Relaxed structures from a DFT study of Hf(NMe2)4 adsorbed on Si0.5Ge0.5(100)-(2×1), with one H on each dimer atom

They can include metastable forms and reference structures, such as a clean host or a free molecule. Learned potentials proposed many of the starting structures, and made any amorphous part.

A slab (C8Ge28H48HfN4Si28), relaxed in r2SCAN+rVV10 with the first 32 atoms held:
117
Lattice="11.0667 0 0 0 11.0667 0 0 0 35" pbc="T T F"
H 3.598 0.842 5.015
H 9.121 0.841 5.006
H 4.704 1.916 5.021
H 10.257 1.954 5.036
H 0.807 3.582 5.037
H 6.372 3.599 5.017
H 1.93 4.685 5.029
H 7.483 4.721 5.046
H 9.133 6.326 5.044
H 3.584 6.371 5
H 4.724 7.489 5.036
H 10.237 7.505 5.044
H 0.831 9.102 5.049
H 6.342 9.119 5.042
H 1.928 10.234 5.017
H 7.467 10.225 5.018
Ge 2.767 0 5.959
Ge 8.3 0 5.959
Si 0 2.767 5.959
Ge 5.533 2.767 5.959
Ge 2.767 5.533 5.959
Si 8.3 5.533 5.959
Si 0 8.3 5.959
Si 5.533 8.3 5.959
Si 1.383 1.383 7.343
Ge 6.917 1.383 7.343
Si 4.15 4.15 7.343
Ge 9.683 4.15 7.343
Si 1.383 6.917 7.343
Si 6.917 6.917 7.343
Ge 4.15 9.683 7.343
Ge 9.683 9.683 7.343
Si 2.726 2.805 8.675
Si 0.053 5.511 8.703
Ge 5.532 5.536 8.72
Ge 2.753 8.277 8.743
Si 8.256 8.303 8.687
Si 5.548 11.048 8.715
Ge 0 0.045 8.761
Ge 8.332 2.74 8.787
Ge 4.118 1.385 9.99
Ge 9.666 6.901 9.979
Si 1.373 4.128 10.137
Si 6.932 4.165 10.057
Si 1.398 9.702 10.059
Si 9.72 1.4 10.227
Ge 4.16 6.917 10.224
Ge 6.903 9.665 10.168
Si 8.286 5.542 11.349
Ge 5.529 2.787 11.367
Ge 11.048 8.325 11.358
Si 2.775 11.051 11.363
Si 0.044 2.764 11.581
Ge 2.73 5.49 11.625
Si 5.533 8.305 11.642
Ge 8.342 11.059 11.625
Si 1.464 1.285 12.824
Ge 9.641 4.241 12.847
Si 6.993 6.837 12.83
Ge 6.833 1.441 12.912
Ge 1.28 6.99 12.922
Si 9.777 9.613 12.906
Si 4.082 9.768 12.855
Ge 4.227 4.079 12.972
Si 5.016 0.458 14.104
Ge 7.792 3.314 14.146
Si 6.093 5.073 14.109
Si 10.514 6.063 14.13
Ge 8.787 7.791 14.111
Ge 2.251 8.87 14.128
Si 0.506 10.592 14.068
Ge 3.265 2.164 14.156
H 5.413 0.074 15.489
H 2.355 5.249 15.512
H 5.812 5.495 15.511
H 10.842 5.679 15.533
H 8.341 8.16 15.535
H 0.157 11.008 15.46
H 2.832 2.476 15.597
H 8.195 2.97 15.591
H 2.578 8.505 15.588
H 3.612 6.386 16.026
C 2.988 5.555 16.364
H 4.86 8.823 16.396
H 3.068 10.703 16.371
H 3.651 4.704 16.584
H 0.017 8.079 16.763
H 0.684 4.491 17.162
N 2.198 5.936 17.506
C 4.663 8.792 17.48
H 10.13 9.393 17.466
C 2.986 10.521 17.457
H 9.657 7.704 17.74
C 10.521 8.382 17.655
H 4.881 7.769 17.819
N 3.298 9.158 17.799
H 1.965 10.764 17.756
H 3.672 0.165 17.944
C 1.351 4.849 17.96
H 5.391 9.457 17.967
H 1.941 3.985 18.302
Hf 2.196 7.654 18.615
H 0.716 5.17 18.794
N 0.297 8.342 18.834
H 10.277 9.781 19.936
C 10.65 8.749 20.023
H 9.777 8.106 20.214
H 2.595 5.218 20.505
N 2.927 7.294 20.477
H 3.443 9.309 20.78
H 0.237 8.697 20.895
C 3.005 6.008 21.138
C 3.492 8.347 21.298
H 4.045 5.736 21.374
H 4.547 8.151 21.543
H 2.446 6.005 22.085
H 2.951 8.451 22.251

A slab (C8Ge28H48HfN4Si28), relaxed in r2SCAN+rVV10 with the first 32 atoms held:
117
Lattice="11.0667 0 0 0 11.0667 0 0 0 35" pbc="T T F"
H 3.598 0.842 5.015
H 9.121 0.841 5.006
H 4.704 1.916 5.021
H 10.257 1.954 5.036
H 0.807 3.582 5.037
H 6.372 3.599 5.017
H 1.93 4.685 5.029
H 7.483 4.721 5.046
H 9.133 6.326 5.044
H 3.584 6.371 5
H 4.724 7.489 5.036
H 10.237 7.505 5.044
H 0.831 9.102 5.049
H 6.342 9.119 5.042
H 1.928 10.234 5.017
H 7.467 10.225 5.018
Ge 2.767 0 5.959
Ge 8.3 0 5.959
Si 0 2.767 5.959
Ge 5.533 2.767 5.959
Ge 2.767 5.533 5.959
Si 8.3 5.533 5.959
Si 0 8.3 5.959
Si 5.533 8.3 5.959
Si 1.383 1.383 7.343
Ge 6.917 1.383 7.343
Si 4.15 4.15 7.343
Ge 9.683 4.15 7.343
Si 1.383 6.917 7.343
Si 6.917 6.917 7.343
Ge 4.15 9.683 7.343
Ge 9.683 9.683 7.343
Si 2.725 2.807 8.675
Si 0.047 5.513 8.703
Ge 5.535 5.532 8.722
Ge 2.755 8.278 8.74
Si 8.259 8.304 8.69
Si 5.551 11.046 8.714
Ge 11.06 0.047 8.76
Ge 8.331 2.742 8.788
Ge 4.121 1.384 9.983
Ge 9.663 6.901 9.99
Si 1.394 9.702 10.05
Si 1.363 4.126 10.133
Si 6.934 4.163 10.065
Si 9.71 1.398 10.232
Ge 4.167 6.922 10.219
Ge 6.91 9.67 10.173
Si 2.764 11.061 11.346
Ge 5.543 2.765 11.369
Si 8.274 5.55 11.364
Ge 11.056 8.326 11.36
Si 0.029 2.765 11.58
Ge 2.728 5.493 11.603
Si 5.543 8.308 11.641
Ge 8.34 11.062 11.65
Si 1.451 1.286 12.816
Si 4.08 9.78 12.819
Ge 4.222 4.076 12.928
Ge 9.627 4.242 12.853
Si 6.991 6.848 12.861
Ge 1.291 6.983 12.919
Si 9.787 9.605 12.914
Ge 6.829 1.438 12.963
Si 4.967 0.461 14.107
Ge 3.244 2.19 14.133
Si 6.045 5.081 14.108
Si 10.531 6.051 14.13
Ge 8.814 7.787 14.13
Ge 2.28 8.869 14.11
Si 0.523 10.581 14.069
Ge 7.771 3.344 14.173
H 5.254 0.034 15.506
H 8.637 0.29 15.523
H 5.66 5.469 15.496
H 10.878 5.648 15.525
H 2.708 8.531 15.547
H 0.193 10.98 15.468
H 2.82 2.533 15.57
H 8.188 3.04 15.621
H 8.459 8.166 15.578
H 7.407 10.23 16.119
C 8.041 0.004 16.409
H 7.995 5.957 16.41
H 6.201 7.827 16.504
H 7.383 0.858 16.634
H -0.001 8.62 16.734
H 10.353 1.116 17.088
H 1.012 7.341 17.421
C 8.114 6.134 17.494
N 8.88 10.723 17.527
C 6.435 7.859 17.581
C 0.59 8.339 17.615
H 1.433 9.045 17.679
H 9.146 5.892 17.757
C 9.732 0.76 17.923
N 7.812 7.496 17.851
H 6.226 8.88 17.928
H 7.447 5.422 18.003
H 5.727 7.191 18.093
H 9.148 1.621 18.284
Hf 8.924 9.006 18.639
H 10.413 0.458 18.728
N 10.839 8.355 18.812
H 0.93 6.957 19.894
C 0.527 7.976 19.985
H 1.384 8.647 20.152
N 8.25 9.35 20.527
H 8.678 0.341 20.569
H 7.658 7.356 20.819
H 10.96 8.013 20.873
C 8.251 10.629 21.205
C 7.668 8.311 21.351
H 7.233 10.945 21.477
H 6.63 8.547 21.633
H 8.839 10.594 22.134
H 8.233 8.171 22.285

A slab (C8Ge28H48HfN4Si28), relaxed in r2SCAN+rVV10 with the first 32 atoms held:
117
Lattice="11.0667 0 0 0 11.0667 0 0 0 35" pbc="T T F"
H 3.598 0.842 5.015
H 9.121 0.841 5.006
H 4.704 1.916 5.021
H 10.257 1.954 5.036
H 0.807 3.582 5.037
H 6.372 3.599 5.017
H 1.93 4.685 5.029
H 7.483 4.721 5.046
H 9.133 6.326 5.044
H 3.584 6.371 5
H 4.724 7.489 5.036
H 10.237 7.505 5.044
H 0.831 9.102 5.049
H 6.342 9.119 5.042
H 1.928 10.234 5.017
H 7.467 10.225 5.018
Ge 2.767 0 5.959
Ge 8.3 0 5.959
Si 0 2.767 5.959
Ge 5.533 2.767 5.959
Ge 2.767 5.533 5.959
Si 8.3 5.533 5.959
Si 0 8.3 5.959
Si 5.533 8.3 5.959
Si 1.383 1.383 7.343
Ge 6.917 1.383 7.343
Si 4.15 4.15 7.343
Ge 9.683 4.15 7.343
Si 1.383 6.917 7.343
Si 6.917 6.917 7.343
Ge 4.15 9.683 7.343
Ge 9.683 9.683 7.343
Si 2.728 2.805 8.675
Si 0.051 5.512 8.703
Ge 5.535 5.532 8.721
Ge 2.756 8.276 8.741
Si 8.257 8.305 8.688
Si 5.55 11.047 8.717
Ge 11.063 0.045 8.759
Ge 8.331 2.74 8.787
Ge 4.121 1.385 9.991
Ge 9.664 6.901 9.982
Si 1.371 4.126 10.134
Si 6.932 4.161 10.063
Si 1.396 9.701 10.051
Si 9.711 1.394 10.229
Ge 4.168 6.92 10.222
Ge 6.906 9.667 10.173
Ge 5.539 2.773 11.377
Si 8.279 5.546 11.353
Ge 11.053 8.325 11.356
Si 2.767 11.053 11.354
Si 0.036 2.759 11.571
Ge 2.738 5.489 11.612
Si 5.539 8.306 11.647
Ge 8.338 11.058 11.644
Si 1.453 1.283 12.815
Ge 9.635 4.235 12.834
Si 6.993 6.838 12.849
Si 4.081 9.778 12.839
Ge 1.292 6.986 12.913
Si 9.783 9.603 12.912
Ge 6.828 1.434 12.954
Ge 4.228 4.077 12.959
Si 4.981 0.458 14.121
Ge 3.245 2.175 14.142
Si 6.072 5.079 14.123
Si 10.539 6.038 14.116
Ge 8.817 7.766 14.114
Ge 2.264 8.873 14.118
Si 0.508 10.589 14.071
Ge 7.792 3.33 14.159
H 5.279 0.043 15.525
H 5.736 5.499 15.516
H 10.877 5.639 15.515
H 0.156 11.006 15.462
H 2.802 2.503 15.577
H 8.247 3.011 15.592
H 8.425 8.108 15.556
H 2.656 8.513 15.559
H 5.785 8.713 15.682
H 5.27 2.955 16.337
H 7.555 10.479 16.281
H 6.533 1.829 16.85
C 5.672 8.56 16.771
H 2.581 0.09 17.037
H 6.342 7.731 17.044
H 4.645 8.246 16.961
C 5.779 2.527 17.22
C 7.345 10.193 17.327
H 1.584 9.76 17.46
N 5.978 9.756 17.514
H 8.066 9.41 17.604
H 6.307 3.361 17.71
H 3.278 3.249 17.788
C 2.067 10.66 17.868
H 7.567 0 17.957
N 4.853 1.869 18.106
H 1.266 0.27 18.208
C 3.848 2.785 18.607
Hf 4.907 10.986 18.731
N 2.995 10.338 18.935
H 3.131 2.262 19.249
H 4.294 3.601 19.195
H 1.881 8.732 19.738
C 2.339 9.683 20.045
H 6.7 9.013 20.282
H 1.536 10.307 20.466
N 5.769 10.872 20.568
H 3.057 9.474 20.839
C 6.609 9.791 21.042
H 5.031 1.679 21.171
H 7.622 10.143 21.291
C 5.656 0.865 21.548
H 6.638 1.293 21.803
H 6.197 9.328 21.951
H 5.205 0.504 22.484

A slab (C8Ge28H48HfN4Si28), relaxed in r2SCAN+rVV10 with the first 32 atoms held:
117
Lattice="11.0667 0 0 0 11.0667 0 0 0 35" pbc="T T F"
H 3.598 0.842 5.015
H 9.121 0.841 5.006
H 4.704 1.916 5.021
H 10.257 1.954 5.036
H 0.807 3.582 5.037
H 6.372 3.599 5.017
H 1.93 4.685 5.029
H 7.483 4.721 5.046
H 9.133 6.326 5.044
H 3.584 6.371 5
H 4.724 7.489 5.036
H 10.237 7.505 5.044
H 0.831 9.102 5.049
H 6.342 9.119 5.042
H 1.928 10.234 5.017
H 7.467 10.225 5.018
Ge 2.767 0 5.959
Ge 8.3 0 5.959
Si 0 2.767 5.959
Ge 5.533 2.767 5.959
Ge 2.767 5.533 5.959
Si 8.3 5.533 5.959
Si 0 8.3 5.959
Si 5.533 8.3 5.959
Si 1.383 1.383 7.343
Ge 6.917 1.383 7.343
Si 4.15 4.15 7.343
Ge 9.683 4.15 7.343
Si 1.383 6.917 7.343
Si 6.917 6.917 7.343
Ge 4.15 9.683 7.343
Ge 9.683 9.683 7.343
Si 2.723 2.808 8.675
Si 0.049 5.513 8.703
Ge 5.535 5.533 8.722
Ge 2.756 8.276 8.74
Si 8.258 8.302 8.689
Si 5.549 11.046 8.713
Ge 11.063 0.047 8.76
Ge 8.331 2.744 8.787
Ge 4.118 1.384 9.98
Ge 9.662 6.897 9.989
Si 1.397 9.701 10.048
Si 1.367 4.132 10.136
Si 6.934 4.165 10.066
Si 9.713 1.403 10.228
Ge 4.164 6.918 10.223
Ge 6.903 9.664 10.169
Si 2.767 11.056 11.347
Ge 5.532 2.773 11.363
Si 8.278 5.546 11.369
Ge 11.057 8.323 11.354
Si 0.033 2.772 11.579
Ge 2.731 5.493 11.618
Si 5.537 8.303 11.647
Ge 8.336 11.061 11.627
Si 1.457 1.291 12.807
Si 4.076 9.777 12.833
Ge 6.827 1.436 12.93
Ge 4.229 4.076 12.948
Ge 9.632 4.242 12.865
Si 6.988 6.839 12.862
Ge 1.287 6.99 12.927
Si 9.782 9.612 12.892
Si 4.992 0.453 14.106
Ge 3.253 2.175 14.136
Si 6.064 5.069 14.124
Si 10.529 6.061 14.142
Ge 8.807 7.8 14.117
Ge 2.251 8.893 14.114
Si 0.5 10.604 14.054
Ge 7.774 3.317 14.163
H 0.153 11.015 15.448
H 5.348 0.021 15.491
H 5.704 5.436 15.527
H 10.884 5.67 15.538
H 8.401 8.225 15.535
H 2.798 2.504 15.566
H 8.171 2.962 15.606
H 3.262 5.881 15.593
H 2.626 8.581 15.569
H 8.43 5.512 16.434
H 4.894 7.672 16.435
H 2.774 4.622 16.746
C 3.045 5.675 16.657
H 5.621 2.767 16.84
H 2.165 6.281 16.92
H 7.275 6.724 16.998
H 4.349 1.609 17.255
C 7.995 5.976 17.337
C 4.551 7.375 17.441
N 4.171 5.978 17.501
C 5.223 2.144 17.653
H 3.718 8.038 17.715
H 8.835 3.51 17.846
H 8.817 6.508 17.843
H 5.991 1.391 17.891
H 5.371 7.588 18.143
N 7.369 5 18.191
C 8.324 4.023 18.675
Hf 5.395 4.913 18.729
N 4.875 2.953 18.805
H 7.826 3.257 19.278
H 9.104 4.488 19.298
H 3.4 1.642 19.561
C 4.322 2.155 19.875
H 5.026 1.375 20.206
H 3.265 6.482 20.286
N 5.16 5.643 20.611
H 4.085 2.784 20.734
C 4.014 6.395 21.076
H 7.043 4.974 21.262
H 4.294 7.412 21.391
C 6.182 5.536 21.631
H 3.537 5.91 21.941
H 6.545 6.524 21.952
H 5.806 5.021 22.528

A slab (C8Ge28H48HfN4Si28), relaxed in r2SCAN+rVV10 with the first 32 atoms held:
117
Lattice="11.0667 0 0 0 11.0667 0 0 0 35" pbc="T T F"
H 3.598 0.842 5.015
H 9.121 0.841 5.006
H 4.704 1.916 5.021
H 10.257 1.954 5.036
H 0.807 3.582 5.037
H 6.372 3.599 5.017
H 1.93 4.685 5.029
H 7.483 4.721 5.046
H 9.133 6.326 5.044
H 3.584 6.371 5
H 4.724 7.489 5.036
H 10.237 7.505 5.044
H 0.831 9.102 5.049
H 6.342 9.119 5.042
H 1.928 10.234 5.017
H 7.467 10.225 5.018
Ge 2.767 0 5.959
Ge 8.3 0 5.959
Si 0 2.767 5.959
Ge 5.533 2.767 5.959
Ge 2.767 5.533 5.959
Si 8.3 5.533 5.959
Si 0 8.3 5.959
Si 5.533 8.3 5.959
Si 1.383 1.383 7.343
Ge 6.917 1.383 7.343
Si 4.15 4.15 7.343
Ge 9.683 4.15 7.343
Si 1.383 6.917 7.343
Si 6.917 6.917 7.343
Ge 4.15 9.683 7.343
Ge 9.683 9.683 7.343
Si 2.73 2.79 8.68
Si 0.046 5.522 8.705
Ge 5.526 5.543 8.714
Ge 2.751 8.283 8.747
Si 8.27 8.298 8.687
Si 5.535 11.051 8.72
Ge 0.001 0.044 8.76
Ge 8.342 2.733 8.78
Ge 4.089 1.354 10.031
Si 6.939 4.166 10.024
Ge 9.687 6.925 10.016
Si 1.372 4.127 10.109
Si 1.395 9.71 10.069
Ge 6.902 9.659 10.14
Si 9.723 1.39 10.23
Ge 4.16 6.926 10.224
Ge 5.547 2.781 11.329
Si 8.278 5.539 11.332
Ge 0.026 8.345 11.418
Si 2.749 11.005 11.446
Si 0.052 2.771 11.56
Ge 2.698 5.505 11.592
Si 5.541 8.328 11.628
Ge 8.326 11.04 11.607
Ge 9.633 4.235 12.818
Si 6.974 6.829 12.806
Si 1.46 1.319 12.864
Ge 6.838 1.447 12.895
Ge 4.24 4.107 12.88
Si 9.743 9.591 12.927
Si 4.073 9.702 12.907
Ge 1.344 7.021 12.963
Si 5.012 0.468 14.069
Ge 3.318 2.223 14.105
Ge 7.774 3.334 14.129
Si 6.058 5.081 14.088
Si 10.547 6.035 14.086
Ge 8.781 7.726 14.1
Si 10.925 0.148 14.152
H 9.861 1.197 14.306
Ge 2.65 8.483 14.435
H 3.672 7.36 14.807
H 5.389 0.193 15.487
H 3.001 2.652 15.55
H 5.71 5.483 15.485
H 10.817 5.584 15.481
H 8.304 8.049 15.529
H 8.18 2.991 15.579
H 4.826 9.154 15.881
N 0.194 10.932 15.945
H 11.038 2 16.035
H 9.601 9.617 16.148
H 9.19 0.264 16.336
H 1.619 1.405 16.321
C 0.565 1.201 16.499
C 9.95 10.568 16.548
H 5.275 7.771 16.88
C 4.882 8.799 16.906
H 1.039 5.488 17.127
Hf 1.662 9.287 17.064
H 2.52 6.447 17.252
H 9.951 6.534 17.368
H 5.623 9.421 17.434
N 0.733 7.545 17.491
H 0.384 1.201 17.571
N 3.597 8.855 17.565
H 10.06 10.497 17.633
C 1.515 6.323 17.656
H 9.83 8.221 17.866
C 10.441 7.323 17.953
H 3.135 0.475 18.318
H 1.592 6.043 18.717
N 1.401 10.43 18.757
C 3.77 8.421 18.948
H 10.43 7.008 19.007
H 4.197 7.408 18.985
C 2.367 0.389 19.093
H 1.901 1.381 19.209
H 2.821 8.405 19.488
H 4.457 9.086 19.492
H 10.819 9.444 19.612
C 0.438 10.268 19.82
H 10.9 0.11 19.978
H 2.876 0.16 20.041
H 0.932 10.049 20.78

The free adsorbate (C8H24HfN4), relaxed in r2SCAN+rVV10:
37
C8H24HfN4
Hf 0.002 -0.001 -0.007
C -2.797 0.668 -0.935
N -1.898 0.697 0.201
C -2.551 1.19 1.393
H -3.677 0.034 -0.745
H -3.168 1.672 -1.187
H -2.291 0.27 -1.821
H -2.924 2.216 1.256
H -1.859 1.193 2.237
H -3.416 0.567 1.671
C 0.757 -2.017 -2.337
N -0.01 -1.674 -1.162
C -0.975 -2.7 -0.82
H 0.112 -2.162 -3.217
H 1.468 -1.223 -2.573
H 1.324 -2.949 -2.196
H -1.563 -2.405 0.057
H -0.489 -3.659 -0.583
H -1.685 -2.886 -1.64
C 0.759 2.672 -1.539
N 1.132 1.429 -0.905
C 2.569 1.238 -0.88
H -0.326 2.79 -1.536
H 1.104 2.714 -2.583
H 1.194 3.541 -1.021
H 2.828 0.3 -0.374
H 2.995 1.195 -1.893
H 3.082 2.051 -0.343
C 1.232 0.666 2.668
N 0.775 -0.424 1.83
C 1.006 -1.712 2.444
H 1.071 1.63 2.173
H 0.698 0.695 3.63
H 2.307 0.588 2.893
H 0.665 -2.516 1.79
H 2.075 -1.88 2.65
H 0.475 -1.807 3.403
